Relaxed structures from a DFT study of these cases:
- MoCl5 adsorbed on a full inhibitor layer of pinacolborane (bound by HBpin + H* → BC6H12O2* + H2; 2.8 per nm²) on amorphous SiO2 with 4.1 OH per nm²
- the reaction O-[C6H12BO2]* + MoCl5 → O-MoCl4* + [C6H12BO2]Cl at a full inhibitor layer of pinacolborane (bound by HBpin + H* → BC6H12O2* + H2; 2.8 per nm²) on amorphous SiO2 with 4.1 OH per nm²
- the reaction O-H* + MoCl5 → O-MoCl4* + HCl at a full inhibitor layer of pinacolborane (bound by HBpin + H* → BC6H12O2* + H2; 2.8 per nm²) on amorphous SiO2 with 4.1 OH per nm²
- MoCl5 adsorbed on a full inhibitor layer of pinacolborane (bound by HBpin + H* → BC6H12O2* + H2; 2.8 per nm²), less one molecule per cell, on amorphous SiO2 with 4.1 OH per nm²
- the reaction O-H* + MoCl5 → O-MoCl4* + HCl at a full inhibitor layer of pinacolborane (bound by HBpin + H* → BC6H12O2* + H2; 2.8 per nm²), less one molecule per cell, on amorphous SiO2 with 4.1 OH per nm²
- the reaction O-[C6H12BO2]* + MoCl5 → O-MoCl4* + [C6H12BO2]Cl at a full inhibitor layer of pinacolborane (bound by HBpin + H* → BC6H12O2* + H2; 2.8 per nm²), less one molecule per cell, on amorphous SiO2 with 4.1 OH per nm²

They can include metastable forms and reference structures, such as a clean host or a free molecule. Learned potentials proposed many of the starting structures, and made any amorphous part.

A slab (B3C18H45O66Si29), relaxed in r2SCAN+rVV10 with the first 34 atoms held:
161
Lattice="12.0481 0 0 -0.1842 12.0409 0 0 0 30" pbc="T T F"
H 6.495 8.504 6
H 1.397 2.37 6.221
H 5.891 4.253 6.189
H 11.44 11.547 6.236
O 0.269 11.591 6.618
O 0.771 2.226 6.933
O 8.161 3.645 7.092
H 10.633 4.226 7.212
Si 6.606 3.958 7.436
Si 6.571 8.685 7.449
Si 0.771 0.764 7.654
O 7.192 10.182 7.744
H 2.94 4.14 7.884
Si 9.444 3.98 8.027
O 5.941 2.668 8.148
O 7.549 7.546 8.092
O 5.076 8.57 8.086
O 2.237 0.405 8.21
O 6.488 5.182 8.481
O 9.145 0.083 8.704
O 11.695 0.874 8.784
O 9.067 5.368 8.81
O 3.884 10.753 8.875
O 9.703 2.679 8.951
Si 7.654 6.183 8.968
Si 7.948 10.878 9.001
Si 3.326 0.06 9.346
Si 10.2 1.178 9.301
Si 4.285 9.267 9.312
O 8.806 9.659 9.647
O 2.968 8.441 9.835
O 6.863 11.426 10.101
O 5.329 9.28 10.562
O 2.308 11.819 10.685
Si 3.005 4.291 9.324
O 3.01 5.886 9.462
O 4.473 1.161 9.66
Si 5.356 2.518 9.66
O 4.37 3.742 9.992
O 1.787 3.562 10.11
O 7.316 6.454 10.521
Si 2.846 7.02 10.57
O 6.54 2.637 10.77
O 10.341 1.103 10.906
Si 9.175 9.486 11.227
O 1.401 6.784 11.266
O 10.645 10.04 11.527
Si 1.304 3.31 11.638
O 11.733 3.277 11.564
O 4.129 7.033 11.579
Si 7.08 11.513 11.703
O 9.04 3.181 11.785
O 8.996 7.977 11.752
Si 10.453 2.365 11.932
Si 4.974 8.393 11.921
Si 7.594 2.462 11.985
Si 7.669 7.063 11.967
Si 2.002 0.285 12.135
O 7.933 0.883 12.055
O 8.134 10.364 12.113
O 1.962 1.921 12.203
O 0.318 11.812 12.37
O 6.408 7.941 12.523
O 1.756 4.576 12.57
Si 1.223 6.113 12.743
O 5.817 11.359 12.7
Si 11.394 10.625 12.835
O 4.007 9.259 12.88
O 8.011 5.91 13.033
O 2.749 11.614 13.257
O 10.735 1.826 13.42
O 11.769 6.073 13.369
O 0.187 9.365 13.395
O 7.02 2.835 13.458
O 1.962 7.25 13.657
O 10.345 11.276 13.907
Si 3.368 10.282 13.962
H 3.555 3.298 14.181
H 7.85 10.267 14.196
Si 1.149 8.481 14.356
Si 5.914 11.358 14.353
Si 10.234 0.735 14.505
H 4.394 4.827 14.492
Si 8.532 5.75 14.553
O 9.119 4.245 14.71
O 8.679 1.086 14.779
Si 7.311 1.946 14.797
O 7.163 10.459 14.845
O 6.138 0.834 14.892
H 1.682 2.155 14.877
Si 11.322 6.471 14.896
O 9.746 6.796 14.878
O 2.272 9.513 14.887
O 4.546 10.751 14.947
C 3.994 3.923 14.956
H 4.825 3.389 15.417
H 9.741 4.115 15.438
O 1.849 4.97 15.404
O 0.138 7.757 15.413
O 7.3 6.102 15.543
H 3.109 1.414 15.622
C 2.142 1.876 15.827
O 11.023 0.854 15.908
O 11.575 5.201 15.9
C 2.992 4.299 16.025
O 7.166 2.833 16.14
B 0.741 4.596 16.105
H 1.492 1.147 16.311
H 3.907 6.19 16.445
H 10.624 1.495 16.516
B 7.226 6.93 16.62
C 2.301 3.082 16.735
H 8.432 9.514 16.717
O 6.176 7.775 16.837
O 0.946 3.595 17.009
C 3.607 5.296 16.994
B 7.856 2.896 17.299
H 6.419 10.364 17.327
O 9.22 2.689 17.408
H 4.496 4.878 17.47
O 8.202 6.99 17.588
H 9.798 9.007 17.723
C 8.75 9.31 17.739
H 2.895 5.586 17.771
H 3.986 2.404 17.877
H 4.84 9.839 17.911
C 2.943 2.679 18.045
C 5.911 9.807 18.112
H 10.948 4.499 18.213
C 6.381 8.368 18.15
H 8.665 10.233 18.316
C 7.926 8.191 18.362
H 2.424 1.811 18.456
O 7.246 3.149 18.496
H 9.321 5.117 18.529
H 11.574 2.227 18.652
C 9.577 2.976 18.808
H 2.908 3.485 18.777
H 4.512 7.562 18.805
C 10.08 4.407 18.861
H 8.055 0.68 19.021
H 10.379 0.972 19.04
C 5.552 7.551 19.132
H 6.099 10.293 19.073
C 10.667 2.007 19.219
H 5.888 6.512 19.163
C 8.202 2.784 19.53
H 9.431 7.814 19.838
C 8.349 7.953 19.797
C 7.916 1.33 19.888
H 10.384 4.667 19.877
H 5.604 7.967 20.14
H 6.879 1.244 20.214
H 7.87 7.071 20.217
H 10.898 2.128 20.28
H 8.047 4.735 20.436
H 8.094 8.817 20.416
H 8.565 0.981 20.692
C 7.985 3.688 20.725
H 6.997 3.503 21.148
H 8.731 3.491 21.498

A slab (B3C18Cl5H45MoO66Si29, net moment 1 μB), relaxed in r2SCAN+rVV10 with the first 34 atoms held:
167
Lattice="12.0481 0 0 -0.1842 12.0409 0 0 0 27.5" pbc="T T F"
H 6.495 8.504 6
H 1.397 2.37 6.221
H 5.891 4.253 6.189
H 11.44 11.547 6.235
O 0.269 11.591 6.618
O 0.771 2.226 6.933
O 8.161 3.645 7.092
H 10.633 4.226 7.212
Si 6.606 3.958 7.436
Si 6.571 8.685 7.449
Si 0.771 0.764 7.654
O 7.192 10.182 7.743
H 2.94 4.14 7.884
Si 9.444 3.98 8.027
O 5.941 2.668 8.148
O 7.549 7.546 8.092
O 5.076 8.57 8.086
O 2.237 0.405 8.21
O 6.488 5.182 8.481
O 9.145 0.083 8.704
O 11.695 0.874 8.784
O 9.067 5.368 8.81
O 3.884 10.753 8.875
O 9.703 2.679 8.951
Si 7.654 6.183 8.968
Si 7.948 10.878 9
Si 3.326 0.06 9.347
Si 10.2 1.178 9.301
Si 4.285 9.267 9.312
O 8.806 9.659 9.647
O 2.968 8.441 9.835
O 6.863 11.426 10.101
O 5.329 9.28 10.562
O 2.308 11.819 10.685
Si 3.023 4.31 9.327
O 3.054 5.905 9.451
O 4.473 1.161 9.659
Si 5.362 2.513 9.664
O 4.384 3.744 9.989
O 1.805 3.633 10.152
O 7.333 6.442 10.535
Si 2.852 7.021 10.572
O 6.533 2.617 10.792
O 10.338 1.108 10.902
Si 9.18 9.467 11.218
O 1.402 6.759 11.253
O 11.738 3.301 11.536
O 10.659 10.026 11.452
O 4.122 7.045 11.595
O 9.04 3.193 11.742
Si 1.307 3.345 11.67
Si 7.096 11.504 11.699
O 8.996 7.964 11.768
Si 10.458 2.392 11.898
Si 4.969 8.405 11.925
Si 7.609 2.458 11.993
Si 7.663 7.053 11.992
Si 1.998 0.319 12.123
O 7.94 0.873 12.077
O 8.148 10.351 12.108
O 1.976 1.95 12.199
O 0.297 11.877 12.313
O 6.406 7.956 12.524
O 1.713 4.592 12.655
Si 1.182 6.138 12.746
Si 11.414 10.643 12.739
O 5.83 11.31 12.685
O 3.999 9.278 12.88
O 7.957 5.925 13.104
O 0.288 9.426 13.247
O 2.732 11.644 13.254
O 10.731 1.849 13.379
O 11.726 6.122 13.369
O 7.113 2.841 13.489
O 1.927 7.265 13.66
O 10.32 11.252 13.793
Si 3.358 10.313 13.951
H 7.755 10.092 14.121
Si 1.138 8.541 14.304
Si 5.924 11.344 14.331
Si 10.29 0.707 14.421
Si 8.525 5.723 14.607
O 9.184 4.238 14.739
O 6.216 0.816 14.822
O 8.781 1.078 14.847
Si 7.395 1.93 14.818
O 7.172 10.416 14.822
Si 11.298 6.561 14.896
O 9.711 6.811 14.891
O 2.261 9.552 14.878
O 4.546 10.773 14.937
O 0.025 7.944 15.318
H 9.528 4.072 15.629
O 11.319 0.789 15.666
O 7.355 6.004 15.703
Cl 1.526 2.513 15.993
O 11.753 5.452 15.997
H 4.468 7.133 16.14
O 7.169 2.772 16.184
O 2.033 5.979 16.226
H 8.25 10.521 16.23
H 4.279 4.701 16.425
B 0.83 5.642 16.769
H 3.267 8.239 16.823
B 7.638 6.031 17.041
C 3.856 7.345 17.019
Cl 9.259 10.424 17.061
H 4.422 0.597 17.225
Mo 0.076 1.372 17.267
B 6.755 2.103 17.305
C 2.983 6.146 17.324
C 3.816 4.883 17.397
O 7.159 0.826 17.595
O 8.739 5.394 17.575
Cl 10.169 2.367 17.749
H 3.205 4.017 17.653
H 4.544 7.537 17.843
H 1.201 8.208 17.844
H 9.488 7.905 17.937
Cl 0.456 11.364 17.922
O 6.913 6.74 17.956
H 5.375 10.822 18.02
H 3.44 1.767 18.12
H 4.613 4.976 18.131
O 0.818 5.61 18.137
C 4.156 0.955 18.223
O 5.866 2.622 18.204
H 10.841 6.793 18.227
C 2.023 6.328 18.555
C 9.912 7.185 18.637
H 3.674 0.142 18.769
C 1.601 7.778 18.765
H 6.913 10.453 18.799
C 6.582 0.485 18.887
C 8.963 6.024 18.879
C 6.013 11.061 18.87
C 5.376 1.475 18.967
H 2.442 8.388 19.098
Cl 0.944 2.381 19.171
C 7.519 6.493 19.26
H 6.707 4.482 19.375
H 10.587 4.767 19.49
H 0.82 7.814 19.526
H 7.947 8.598 19.515
H 10.145 7.704 19.569
H 8.544 0.183 19.678
H 2.74 4.668 19.746
C 9.582 5.023 19.829
H 5.488 10.793 19.79
C 7.65 0.752 19.936
H 8.992 4.11 19.897
C 6.707 5.409 19.948
C 2.521 5.729 19.851
H 7.916 1.811 19.967
H 5.674 5.746 20.046
C 7.47 7.782 20.053
H 3.426 6.246 20.178
H 6.429 8.053 20.241
H 4.156 2.622 20.298
C 5.005 1.938 20.358
H 1.761 5.85 20.624
H 5.832 2.453 20.845
H 9.662 5.461 20.827
H 7.315 0.448 20.929
H 7.094 5.209 20.949
H 4.708 1.087 20.975
H 7.968 7.655 21.017

A slab (B3C18Cl4H44MoO66Si29, net moment 1 μB), relaxed in r2SCAN+rVV10 with the first 34 atoms held:
165
Lattice="12.0481 0 0 -0.1842 12.0409 0 0 0 27.5" pbc="T T F"
H 6.495 8.504 6
H 1.397 2.37 6.221
H 5.891 4.253 6.189
H 11.44 11.547 6.235
O 0.269 11.591 6.618
O 0.771 2.226 6.933
O 8.161 3.645 7.092
H 10.633 4.226 7.212
Si 6.606 3.958 7.436
Si 6.571 8.685 7.449
Si 0.771 0.764 7.654
O 7.192 10.182 7.743
H 2.94 4.14 7.884
Si 9.444 3.98 8.027
O 5.941 2.668 8.148
O 7.549 7.546 8.092
O 5.076 8.57 8.086
O 2.237 0.405 8.21
O 6.488 5.182 8.481
O 9.145 0.083 8.704
O 11.695 0.874 8.784
O 9.067 5.368 8.81
O 3.884 10.753 8.875
O 9.703 2.679 8.951
Si 7.654 6.183 8.968
Si 7.948 10.878 9
Si 3.326 0.06 9.347
Si 10.2 1.178 9.301
Si 4.285 9.267 9.312
O 8.806 9.659 9.647
O 2.968 8.441 9.835
O 6.863 11.426 10.101
O 5.329 9.28 10.562
O 2.308 11.819 10.685
Si 3.022 4.303 9.328
O 3.052 5.9 9.451
O 4.474 1.161 9.661
Si 5.364 2.513 9.664
O 4.383 3.741 9.992
O 1.805 3.62 10.153
O 7.317 6.451 10.525
Si 2.86 7.019 10.569
O 6.542 2.626 10.787
O 10.347 1.107 10.903
Si 9.179 9.464 11.217
O 1.415 6.759 11.258
O 10.666 10.009 11.451
O 11.742 3.292 11.559
O 4.13 7.042 11.591
Si 1.312 3.334 11.673
Si 7.096 11.5 11.705
O 9.049 3.179 11.779
O 8.992 7.96 11.76
Si 10.467 2.375 11.92
Si 4.97 8.406 11.925
Si 7.608 2.451 11.994
Si 7.652 7.06 11.978
Si 2.004 0.307 12.126
O 7.948 0.872 12.057
O 8.158 10.356 12.106
O 1.974 1.938 12.208
O 0.308 11.849 12.323
O 6.405 7.962 12.524
O 1.728 4.582 12.651
Si 1.203 6.128 12.745
Si 11.422 10.616 12.738
O 5.847 11.331 12.717
O 3.998 9.275 12.878
O 7.926 5.908 13.069
O 11.737 6.128 13.338
O 0.28 9.391 13.257
O 2.741 11.634 13.254
O 10.767 1.81 13.397
O 7.078 2.817 13.486
O 1.951 7.246 13.671
O 10.337 11.221 13.806
Si 3.368 10.307 13.958
Si 1.151 8.519 14.305
H 7.861 10.175 14.282
Si 10.265 0.674 14.421
Si 5.944 11.323 14.371
Si 8.534 5.728 14.554
O 9.231 4.261 14.65
O 8.749 1.047 14.782
Si 7.376 1.915 14.815
O 9.691 6.858 14.804
O 6.206 0.8 14.903
Si 11.269 6.561 14.85
O 2.263 9.539 14.879
O 7.143 10.381 14.89
O 4.545 10.764 14.949
O 0.055 7.893 15.328
H 9.694 4.11 15.485
H 4.447 6.352 15.639
O 7.381 5.975 15.676
O 11.139 0.718 15.782
O 11.606 5.405 15.943
O 1.937 5.498 16.012
Cl 1.984 1.178 16.106
O 7.261 2.791 16.172
H 4.069 4.017 16.19
H 3.437 7.645 16.297
C 3.944 6.711 16.538
B 0.738 5.457 16.648
C 2.978 5.653 17.026
B 7.691 6.085 16.998
C 3.676 4.316 17.163
Mo 0.116 1.07 17.319
H 4.712 6.908 17.285
B 7.083 2.158 17.372
H 2.994 3.538 17.513
O 8.875 5.612 17.526
H 5.242 0.05 17.562
H 1.622 8.039 17.575
Cl 10.871 2.846 17.723
O 7.864 1.109 17.782
H 9.248 8.237 17.798
H 4.515 4.374 17.856
O 6.903 6.725 17.916
O 0.802 5.564 18.008
H 10.759 7.339 18.037
Cl 11.446 11.082 18.124
O 6.082 2.481 18.246
C 2.146 6.061 18.307
H 3.995 0.967 18.416
H 6.766 10.785 18.44
C 4.927 0.413 18.542
C 2.006 7.567 18.481
C 9.802 7.599 18.491
H 2.963 8.028 18.73
C 9.043 6.313 18.798
C 7.414 0.747 19.118
C 5.965 1.344 19.152
C 7.556 6.564 19.209
H 8.345 10.966 19.211
C 7.3 11.282 19.248
H 4.546 11.596 19.187
Cl 1.302 1.511 19.278
H 7.065 4.453 19.301
H 1.301 7.765 19.29
H 10.856 5.344 19.4
H 10.002 8.165 19.403
H 2.593 4.334 19.537
H 7.658 8.701 19.474
C 2.611 5.421 19.598
C 9.831 5.451 19.757
H 3.626 5.745 19.833
H 9.379 1.094 19.897
H 9.391 4.46 19.86
C 6.921 5.361 19.886
H 8.314 2.501 20.018
H 5.846 5.53 19.972
C 7.329 7.821 20.018
C 8.358 1.414 20.107
H 6.265 7.928 20.238
H 6.879 10.96 20.203
H 4.495 2.254 20.41
H 1.955 5.733 20.412
C 5.503 1.846 20.504
H 9.859 5.922 20.743
H 6.157 2.625 20.891
H 7.326 5.211 20.888
H 7.869 7.768 20.966
H 8.114 1.139 21.134
H 5.469 1.025 21.223

A slab (B3C18H45O66Si29), relaxed in r2SCAN+rVV10 with the first 34 atoms held:
161
Lattice="12.0481 0 0 -0.1842 12.0409 0 0 0 30" pbc="T T F"
H 6.495 8.504 6
H 1.397 2.37 6.221
H 5.891 4.253 6.189
H 11.44 11.547 6.236
O 0.269 11.591 6.618
O 0.771 2.226 6.933
O 8.161 3.645 7.092
H 10.633 4.226 7.212
Si 6.606 3.958 7.436
Si 6.571 8.685 7.449
Si 0.771 0.764 7.654
O 7.192 10.182 7.744
H 2.94 4.14 7.884
Si 9.444 3.98 8.027
O 5.941 2.668 8.148
O 7.549 7.546 8.092
O 5.076 8.57 8.086
O 2.237 0.405 8.21
O 6.488 5.182 8.481
O 9.145 0.083 8.704
O 11.695 0.874 8.784
O 9.067 5.368 8.81
O 3.884 10.753 8.875
O 9.703 2.679 8.951
Si 7.654 6.183 8.968
Si 7.948 10.878 9.001
Si 3.326 0.06 9.346
Si 10.2 1.178 9.301
Si 4.285 9.267 9.312
O 8.806 9.659 9.647
O 2.968 8.441 9.835
O 6.863 11.426 10.101
O 5.329 9.28 10.562
O 2.308 11.819 10.685
Si 3.009 4.297 9.328
O 3.006 5.893 9.458
O 4.465 1.166 9.657
Si 5.356 2.515 9.66
O 4.377 3.747 9.988
O 1.799 3.599 10.153
O 7.323 6.446 10.528
Si 2.852 7.021 10.57
O 6.525 2.616 10.783
O 10.333 1.104 10.904
Si 9.194 9.486 11.221
O 1.404 6.792 11.274
O 11.715 3.29 11.534
O 10.669 10.03 11.522
O 4.137 7.023 11.573
Si 1.281 3.316 11.663
O 9.02 7.969 11.729
Si 7.098 11.487 11.709
O 9.015 3.186 11.756
Si 10.431 2.382 11.908
Si 4.983 8.385 11.912
Si 7.585 2.445 11.994
Si 7.69 7.074 11.966
Si 1.996 0.284 12.134
O 7.928 0.868 12.085
O 8.158 10.355 12.087
O 1.945 1.924 12.215
O 0.319 11.808 12.381
O 6.413 7.935 12.524
O 1.683 4.579 12.643
Si 1.168 6.133 12.739
O 5.833 11.298 12.701
Si 11.382 10.627 12.845
O 3.991 9.228 12.87
O 8.046 5.953 13.063
O 2.759 11.608 13.245
O 10.709 1.862 13.394
O 11.712 6.134 13.366
O 0.187 9.367 13.409
O 7.038 2.821 13.475
O 1.932 7.2 13.716
Si 3.37 10.272 13.94
O 10.329 11.296 13.895
Si 5.954 11.304 14.35
Si 1.135 8.481 14.377
Si 10.281 0.764 14.499
H 3.183 4.188 14.569
Si 8.526 5.771 14.591
H 2.84 1.972 14.74
O 6.185 0.788 14.848
Si 7.331 1.925 14.813
O 9.073 4.26 14.754
O 7.237 10.492 14.847
O 8.749 1.141 14.896
Si 11.328 6.474 14.931
O 2.282 9.502 14.88
O 4.563 10.704 14.927
O 9.749 6.778 15
H 7.19 9.634 15.304
H 4.624 3.618 15.435
O 0.127 7.777 15.444
C 3.768 4.292 15.484
H 4.146 5.314 15.538
H 9.406 4.051 15.642
O 7.28 6.105 15.574
H 2.077 0.738 15.753
O 11.243 0.916 15.787
C 2.718 1.621 15.762
H 11.741 1.754 15.842
O 11.69 5.191 15.859
O 0.84 3.129 16.033
H 3.7 1.329 16.141
O 7.053 2.803 16.143
B 0.761 4.494 16.201
B 6.832 6.983 16.49
O 7.112 8.339 16.513
H 4.389 8.418 16.455
C 2.105 2.686 16.643
C 2.928 4.02 16.721
O 1.88 5.046 16.75
H 5.476 10.435 17.125
B 7.673 3.005 17.321
O 8.91 3.611 17.43
O 6.034 6.592 17.534
C 4.243 8.181 17.51
H 7.14 10.886 17.521
H 3.554 7.337 17.579
C 6.297 10.26 17.815
H 1.059 1.279 17.872
H 4.358 5.059 17.927
C 6.711 8.805 17.852
C 1.752 2.111 18.006
H 4.489 3.313 18.019
C 3.777 4.14 17.969
H 3.776 9.045 17.986
H 10.998 2.248 18.067
C 5.559 7.81 18.18
H 8.773 9.163 18.292
H 9.604 1.262 18.478
H 2.645 1.735 18.506
O 7.145 2.632 18.529
H 1.283 2.859 18.647
H 11.102 4.626 18.651
C 7.936 8.623 18.738
C 10.194 2.126 18.789
C 9.356 3.393 18.803
H 8.213 7.569 18.819
H 5.979 10.568 18.814
H 3.168 4.138 18.873
H 7.296 5.211 19.1
H 9.644 5.52 19.087
C 10.182 4.584 19.236
C 7.994 3.214 19.557
C 5.359 7.543 19.657
H 7.76 9.014 19.74
H 10.629 1.925 19.769
H 4.56 6.813 19.791
C 7.358 4.535 19.954
H 6.262 7.155 20.124
H 5.066 8.463 20.167
H 6.339 4.347 20.297
H 10.453 4.499 20.291
H 8.36 1.268 20.434
C 8.049 2.266 20.736
H 7.913 5.021 20.759
H 7.06 2.196 21.192
H 8.745 2.637 21.491

A slab (B3C18Cl5H45MoO66Si29, net moment 1 μB), relaxed in r2SCAN+rVV10 with the first 34 atoms held:
167
Lattice="12.0481 0 0 -0.1842 12.0409 0 0 0 27.5" pbc="T T F"
H 6.495 8.504 6
H 1.397 2.37 6.221
H 5.891 4.253 6.189
H 11.44 11.547 6.235
O 0.269 11.591 6.618
O 0.771 2.226 6.933
O 8.161 3.645 7.092
H 10.633 4.226 7.212
Si 6.606 3.958 7.436
Si 6.571 8.685 7.449
Si 0.771 0.764 7.654
O 7.192 10.182 7.743
H 2.94 4.14 7.884
Si 9.444 3.98 8.027
O 5.941 2.668 8.148
O 7.549 7.546 8.092
O 5.076 8.57 8.086
O 2.237 0.405 8.21
O 6.488 5.182 8.481
O 9.145 0.083 8.704
O 11.695 0.874 8.784
O 9.067 5.368 8.81
O 3.884 10.753 8.875
O 9.703 2.679 8.951
Si 7.654 6.183 8.968
Si 7.948 10.878 9
Si 3.326 0.06 9.347
Si 10.2 1.178 9.301
Si 4.285 9.267 9.312
O 8.806 9.659 9.647
O 2.968 8.441 9.835
O 6.863 11.426 10.101
O 5.329 9.28 10.562
O 2.308 11.819 10.685
Si 2.984 4.307 9.335
O 2.937 5.898 9.515
O 4.469 1.172 9.668
Si 5.356 2.533 9.669
O 4.36 3.758 9.978
O 1.773 3.594 10.148
O 7.284 6.487 10.5
Si 2.818 7.041 10.622
O 6.52 2.688 10.808
O 10.353 1.106 10.903
Si 9.226 9.494 11.205
O 1.402 6.809 11.408
O 10.724 10.006 11.44
O 11.736 3.286 11.614
O 4.124 7.047 11.602
Si 1.305 3.324 11.676
O 9.023 7.981 11.707
Si 7.128 11.488 11.714
O 9.057 3.173 11.821
Si 7.682 7.098 11.928
Si 4.985 8.403 11.921
O 7.919 0.894 12.004
Si 10.465 2.344 11.956
Si 7.599 2.468 12.004
Si 2.025 0.313 12.124
O 8.24 10.402 12.091
O 1.988 1.939 12.202
O 0.352 11.825 12.338
O 6.423 7.961 12.52
O 1.761 4.566 12.655
Si 11.486 10.573 12.744
O 5.94 11.27 12.795
O 8.049 5.912 12.941
Si 1.236 6.095 12.875
O 4.003 9.273 12.869
O 0.366 9.317 13.184
O 2.798 11.672 13.244
O 10.77 1.747 13.416
O 7.092 2.781 13.524
O 11.848 5.968 13.666
O 2.003 7.19 13.819
Si 3.391 10.328 13.933
O 10.478 11.159 13.875
Si 1.201 8.531 14.323
Si 5.993 11.264 14.449
Si 10.304 0.602 14.465
Si 8.506 5.913 14.487
O 8.725 0.877 14.67
O 9.692 7.025 14.708
H 2.692 1.648 14.82
Si 7.423 1.825 14.805
H 2.199 3.34 14.796
O 9.155 4.466 14.815
O 2.286 9.584 14.868
O 6.222 0.757 14.96
Si 11.233 6.688 15.003
O 4.551 10.74 14.953
O 7.154 10.339 15.06
O 7.231 6.321 15.35
H 1.084 2.106 15.42
C 2.131 2.411 15.36
O 0.084 7.993 15.367
H 6.899 9.558 15.586
H 8.987 4.15 15.712
H 3.882 7.489 15.771
O 11.063 0.764 15.88
H 4.288 3.864 15.91
H 4.762 2.195 16.243
O 7.507 2.681 16.184
H 1.529 0.068 16.346
B 6.443 6.775 16.339
O 11.278 5.854 16.455
H 3.028 6.117 16.501
H 3.1 11.88 16.543
H 10.509 1.154 16.581
C 4.183 3.041 16.616
C 2.739 2.626 16.728
C 3.505 7.076 16.709
O 6.364 8.109 16.697
O 5.583 5.969 17.025
H 4.137 9.571 17.01
C 2.353 0.086 17.056
H 2.75 7.753 17.106
B 7.847 2.156 17.402
O 1.961 3.737 17.351
H 4.613 3.355 17.565
H 9.183 11.126 17.575
C 2.481 1.437 17.719
O 9.105 1.645 17.669
C 4.644 6.859 17.691
Cl 9.776 8.295 17.664
H 7.455 11.457 17.697
H 1.986 11.361 17.812
Cl 8.728 5.16 17.911
C 5.507 8.143 17.895
C 4.721 9.434 17.915
H 5.403 10.282 18.013
B 1.051 3.111 18.113
Mo 10.762 6.352 18.164
O 1.169 1.786 18.305
C 8.392 11.436 18.258
O 6.97 2.01 18.434
H 4.461 1.118 18.516
H 3.52 5.364 18.728
Cl 0.697 7.381 18.713
C 8.923 0.76 18.83
H 4.047 9.442 18.775
C 3.468 1.395 18.871
H 10.997 0.248 19.017
Cl 11.77 3.954 18.963
C 4.167 6.208 18.97
H 6.981 7.107 19.107
C 6.424 8.045 19.103
H 7.14 8.865 19.074
H 8.313 10.692 19.052
H 3.547 2.365 19.367
H 3.132 0.656 19.6
C 10.206 0.693 19.623
C 7.721 1.446 19.555
H 5.008 5.851 19.565
H 3.584 6.914 19.564
H 6.191 11.789 19.645
H 10.538 1.677 19.944
H 8.83 3.273 19.933
H 5.852 8.119 20.029
C 6.82 0.49 20.307
C 8.145 2.6 20.448
Cl 10.269 6.271 20.429
H 10.062 0.065 20.505
H 7.26 3.171 20.731
H 6.014 1.046 20.788
H 7.201 12.011 21.083
H 8.626 2.233 21.356
